Relaxed structures: Si0.25Ge0.75/Si0.15625Ge0.84375 on Si(001)

Each layer is strained to the substrate's lattice, and an alloy is one quasirandom cell.

A superlattice of the two layers (Ge78Si18), relaxed in r2SCAN:
96
Lattice="7.682 0 0 0 7.682 0 0 0 34.3462" pbc="T T T"
Ge 3.857 0.033 0.71
Ge 7.669 0.012 0.743
Ge 3.853 3.808 0.689
Ge 7.673 3.828 0.721
Ge 1.927 3.818 2.14
Ge 1.931 0.024 2.157
Ge 5.757 3.856 2.174
Ge 5.753 7.668 2.204
Ge 1.942 1.927 3.634
Ge 5.741 1.934 3.633
Si 5.759 5.749 3.59
Ge 1.922 5.756 3.564
Si 3.844 1.952 5.042
Ge 3.859 5.727 4.997
Ge 7.662 5.755 5.01
Ge 7.68 1.926 5.076
Ge 3.848 0.013 6.4
Si 3.823 3.828 6.426
Si 7.674 7.661 6.43
Si 0.017 3.861 6.451
Si 1.927 3.85 7.798
Ge 5.755 3.872 7.824
Ge 5.779 7.647 7.85
Ge 1.902 7.673 7.821
Ge 1.917 1.954 9.227
Ge 1.949 5.728 9.25
Ge 5.765 1.926 9.25
Si 5.738 5.752 9.273
Ge 0.002 1.931 10.69
Ge 3.84 1.927 10.685
Ge 7.662 5.75 10.663
Si 3.863 5.752 10.655
Ge 7.675 3.846 12.138
Ge 3.851 3.879 12.107
Ge 3.844 7.642 12.082
Ge 0 7.676 12.114
Ge 1.932 7.671 13.545
Ge 1.927 3.852 13.561
Ge 5.757 3.869 13.589
Ge 5.753 7.655 13.561
Ge 1.954 1.915 14.996
Ge 5.73 1.912 15.002
Ge 1.915 5.768 15.014
Si 5.767 5.771 14.994
Ge 0.002 1.891 16.422
Si 3.841 1.917 16.422
Ge 3.877 5.764 16.413
Ge 7.644 5.793 16.441
Ge 3.85 0.028 17.841
Ge 3.852 3.812 17.838
Si 7.671 0.013 17.857
Ge 7.671 3.83 17.853
Ge 1.894 0.007 19.258
Ge 5.786 0.042 19.292
Ge 1.921 3.837 19.279
Ge 5.76 3.8 19.315
Ge 1.933 1.917 20.734
Si 5.75 1.915 20.748
Ge 1.911 5.767 20.708
Ge 5.771 5.767 20.707
Si 3.862 1.916 22.116
Ge 3.841 5.766 22.135
Ge 7.658 1.92 22.169
Ge 7.681 5.762 22.181
Ge 3.844 0.032 23.55
Ge 3.844 3.81 23.548
Si 7.68 0.003 23.569
Si 7.68 3.839 23.568
Ge 1.897 0.007 24.978
Ge 5.786 0.004 24.982
Ge 1.892 3.835 24.982
Ge 5.79 3.838 24.986
Ge 1.906 1.918 26.438
Ge 5.775 1.918 26.437
Ge 1.91 5.765 26.433
Ge 5.771 5.765 26.433
Ge -0.001 1.895 27.905
Ge 3.841 1.922 27.863
Ge 3.843 5.761 27.869
Ge 7.678 5.789 27.912
Ge 3.843 0.003 29.314
Si 7.677 0.009 29.33
Ge 3.844 3.838 29.318
Ge 7.678 3.834 29.334
Ge 1.897 0.007 30.738
Ge 5.782 0.029 30.756
Ge 1.925 3.835 30.769
Ge 5.755 3.81 30.786
Ge 1.944 1.911 32.222
Si 5.736 1.911 32.203
Ge 1.915 5.771 32.193
Ge 5.766 5.769 32.19
Si 3.875 1.911 33.61
Ge 7.644 1.914 33.61
Ge 3.842 5.771 33.63
Ge 7.681 5.767 33.646
